Relaxed point defects in CuBS2 (Cmc21)

Each is one defect in a periodic cell, named by the atoms that it adds and removes. Nearby atoms may have rearranged, and its site needn't be the most stable one. Unless it was free, the lattice is the bulk crystal's, which may come from another functional.

One interstitial H atom (B12Cu12HS24, charge +1), loosely relaxed in r2SCAN+rVV10:
49
Lattice="-5.7233 -6.2932 5.7051 -5.7233 6.2932 5.7051 -5.7233 -6.2932 -5.7051" pbc="T T T"
B -5.682 -5.532 -3.681
S -5.687 -3.851 -3.048
Cu -6.581 -3.824 -1.06
H -4.693 -2.934 -0.963
Cu -9.64 -3.578 -0.886
B -9.61 -7.044 -0.821
S -9.421 -8.704 -0.21
S -3.754 -2.356 -0.159
S -7.851 -2.32 -0.106
S -11.187 -11.816 0.169
S -6.165 -5.608 0.171
S -9.88 -5.544 0.169
Cu -13.344 -8.99 2.034
Cu -9.527 -8.997 1.98
B -9.608 -5.502 2.013
B -5.819 -5.529 2.015
Cu -3.873 -2.755 2.032
Cu -11.47 -2.722 1.98
B -3.772 0.782 2.028
B -13.392 -5.492 2.057
Cu -7.662 -2.708 2.067
B -7.615 0.8 2.056
S -5.774 -3.852 2.618
S -3.802 2.452 2.631
S -13.385 -3.82 2.668
S -9.589 -3.85 2.651
S -7.617 2.474 2.67
S -13.243 -7.001 3.05
S -9.457 -7.024 3.01
S -11.579 -0.746 3.006
S -3.926 -0.728 3.011
S -7.744 -0.706 3.055
B -9.438 -6.957 4.842
Cu -9.339 -3.529 4.827
Cu -5.588 -3.548 4.816
B -13.333 -6.983 4.907
Cu -13.199 -3.511 4.864
B -11.526 -0.788 4.877
B -7.669 -0.727 4.92
Cu -7.608 2.725 4.861
S -11.258 -2.433 5.489
S -7.472 -2.386 5.539
S -5.773 3.901 5.507
S -13.102 -5.492 5.903
S -9.206 -5.506 5.866
S -7.912 0.775 5.91
Cu -11.455 -2.715 7.671
S -11.388 -0.738 8.715
B -11.388 -0.732 10.582

One interstitial H atom (B12Cu12HS24, atomic moments summing to 0.4 μB), loosely relaxed in r2SCAN+rVV10:
49
Lattice="-5.7233 -6.2932 5.7051 -5.7233 6.2932 5.7051 -5.7233 -6.2932 -5.7051" pbc="T T T"
B -5.728 -5.531 -3.703
S -5.603 -3.859 -3.065
Cu -6.501 -3.79 -1.08
Cu -9.599 -3.549 -0.861
B -9.604 -7.03 -0.83
H -4.816 -2.948 -0.735
S -9.409 -8.697 -0.216
S -3.696 -2.367 -0.169
S -7.788 -2.317 -0.112
S -11.31 -11.825 0.149
S -6.186 -5.609 0.155
S -9.856 -5.537 0.164
Cu -13.259 -9.003 2.034
Cu -9.433 -8.981 1.988
B -9.581 -5.517 2.02
B -5.86 -5.527 2.008
Cu -11.456 -2.718 1.973
Cu -3.836 -2.718 2.034
B -7.596 0.785 2.048
B -3.795 0.816 2.024
B -13.377 -5.5 2.057
Cu -7.653 -2.719 2.067
S -9.579 -3.843 2.645
S -5.742 -3.849 2.597
S -13.375 -3.83 2.669
S -7.542 2.453 2.662
S -3.738 2.492 2.656
S -13.201 -7.009 3.039
S -9.438 -7.002 3.015
S -11.68 -0.742 2.988
S -7.807 -0.718 3.046
S -4.01 -0.707 3.013
Cu -5.569 -3.553 4.8
Cu -9.338 -3.537 4.834
Cu -7.622 2.684 4.847
B -13.287 -6.982 4.891
B -9.447 -6.964 4.858
Cu -13.185 -3.511 4.864
B -11.551 -0.783 4.858
B -7.674 -0.744 4.912
S -11.247 -2.416 5.483
S -7.458 -2.4 5.527
S -5.784 3.876 5.489
S -13.12 -5.496 5.898
S -9.348 -5.494 5.9
S -7.943 0.745 5.914
Cu -11.38 -2.715 7.674
S -11.503 -0.74 8.706
B -11.488 -0.747 10.568
